Relaxed structures: P63/mmc Hf(0001) on P63/mmc Pt2B(0001)

7 cells of Hf(0001) on 9 of Pt2B(0001), with [41-50] along [11-20]; the film is strained by +4.2% and +4.2% in the plane and −1.6% along its normal. The learned potential PET-MAD placed the film on the substrate, for up to three pairs of terminations. DFT then relaxed up to 6 Å on each side of the interface, with the rest of the substrate held and the rest of the film rigid, and the same atoms of each slab alone.

The interface (B27Hf35Pt54), relaxed in r2SCAN+rVV10:
116
Lattice="8.7698 0 0 -4.3849 7.5949 0 0 0 38.4" pbc="T T F"
Pt 0.002 1.683 6.571
Pt 2.925 1.683 6.571
Pt 5.849 1.683 6.571
Pt -1.46 4.215 6.571
Pt 1.464 4.215 6.571
Pt 4.387 4.215 6.571
Pt -2.921 6.746 6.571
Pt 0.002 6.746 6.571
Pt 2.925 6.746 6.571
B 1.467 0.843 7.913
B 4.39 0.843 7.913
B 7.313 0.843 7.913
B 0.005 3.375 7.913
B 2.928 3.375 7.913
B 5.851 3.375 7.913
B -1.457 5.906 7.913
B 1.467 5.906 7.913
B 4.39 5.906 7.913
Pt 0.003 1.691 9.366
Pt 2.927 1.691 9.366
Pt 5.85 1.691 9.366
Pt -1.458 4.222 9.366
Pt 1.465 4.222 9.366
Pt 4.388 4.222 9.366
Pt -2.92 6.754 9.366
Pt 0.004 6.754 9.366
Pt 2.927 6.754 9.366
Pt 1.462 0.844 11.74
Pt 4.385 0.844 11.74
Pt 7.308 0.844 11.74
Pt 0 3.375 11.74
Pt 2.923 3.375 11.74
Pt 5.846 3.375 11.74
Pt -1.462 5.907 11.74
Pt 1.462 5.907 11.74
Pt 4.385 5.907 11.74
B 0 1.688 13.127
B 2.923 1.688 13.127
B 5.847 1.688 13.127
B -1.462 4.219 13.127
B 1.462 4.219 13.127
B 4.385 4.219 13.127
B -2.923 6.751 13.127
B 0 6.751 13.127
B 2.923 6.751 13.127
Pt 1.462 0.844 14.513
Pt 4.385 0.844 14.513
Pt 7.308 0.844 14.513
Pt 0 3.375 14.513
Pt 2.923 3.375 14.513
Pt 5.846 3.375 14.513
Pt -1.462 5.907 14.513
Pt 1.462 5.907 14.513
Pt 4.385 5.907 14.513
Pt 4.388 4.194 16.848
Pt 0.137 1.633 16.926
Pt 3.001 1.632 16.933
Pt 5.921 1.687 16.929
Pt -1.393 4.139 16.907
Pt 1.511 4.232 16.906
Pt -2.773 6.649 16.868
Pt 0.14 6.716 16.928
Pt 3.052 6.774 16.866
B 1.563 0.704 18.222
B 4.458 0.813 18.205
B 7.374 0.903 18.208
B 0.076 3.337 18.215
B 2.912 3.314 18.195
B 5.813 3.397 18.195
B -1.293 5.823 18.19
B 4.483 5.888 18.17
B 1.636 5.951 18.227
Pt 4.271 4.235 19.6
Pt -2.757 6.541 19.629
Pt 3.136 6.879 19.633
Pt 2.94 1.597 19.727
Pt 0.169 1.686 19.71
Pt 5.832 1.743 19.723
Pt -1.416 4.06 19.696
Pt 1.461 4.269 19.688
Pt 0.161 6.728 19.73
Hf 4.384 0.824 22.015
Hf 7.497 1.891 22.01
Hf 1.896 2.967 22.02
Hf 5.118 4.059 22.045
Hf -0.651 5.216 22.009
Hf 2.419 6.144 22.032
Hf -3.197 7.431 22.042
Hf 6.251 0.45 24.428
Hf 3.75 2.654 24.436
Hf 4.36 5.892 24.43
Hf -1.288 6.989 24.432
Hf 0.611 1.571 24.461
Hf -1.885 3.716 24.456
Hf 1.208 4.804 24.451
Hf 4.372 0.831 26.906
Hf 7.504 1.916 26.906
Hf 1.867 3.001 26.906
Hf 4.999 4.086 26.906
Hf -0.639 5.171 26.906
Hf 2.493 6.256 26.906
Hf -3.145 7.341 26.906
Hf 6.252 0.467 29.435
Hf 0.614 1.552 29.435
Hf 3.746 2.637 29.435
Hf -1.891 3.722 29.435
Hf 1.241 4.807 29.435
Hf 4.373 5.892 29.435
Hf -1.265 6.977 29.435
Hf 4.372 0.827 31.797
Hf 7.504 1.911 31.797
Hf 1.867 2.997 31.797
Hf 4.999 4.081 31.797
Hf -0.639 5.166 31.797
Hf 2.493 6.252 31.797
Hf -3.145 7.336 31.797

The strained slab of P63/mmc Hf(0001) alone (Hf35), relaxed in r2SCAN+rVV10:
35
Lattice="8.7698 0 0 -4.3849 7.5949 0 0 0 23.04" pbc="T T F"
Hf 4.371 0.829 6.708
Hf 7.505 1.912 6.709
Hf 1.868 2.997 6.708
Hf 4.997 4.082 6.707
Hf -0.639 5.168 6.708
Hf 2.493 6.251 6.707
Hf -3.146 7.338 6.708
Hf 6.237 0.466 9.025
Hf 0.6 1.553 9.026
Hf 3.733 2.638 9.027
Hf -1.907 3.723 9.025
Hf 1.226 4.807 9.026
Hf 4.358 5.892 9.026
Hf -1.28 6.978 9.026
Hf 4.354 0.84 11.521
Hf 7.486 1.925 11.521
Hf 1.849 3.01 11.521
Hf 4.981 4.095 11.521
Hf -0.657 5.18 11.521
Hf 2.475 6.265 11.521
Hf -3.163 7.35 11.521
Hf 6.234 0.477 14.05
Hf 0.596 1.562 14.05
Hf 3.728 2.647 14.05
Hf -1.91 3.732 14.05
Hf 1.222 4.817 14.05
Hf 4.354 5.902 14.05
Hf -1.283 6.987 14.05
Hf 4.354 0.836 16.412
Hf 7.486 1.921 16.412
Hf 1.849 3.006 16.412
Hf 4.981 4.091 16.412
Hf -0.657 5.176 16.412
Hf 2.475 6.261 16.412
Hf -3.163 7.346 16.412
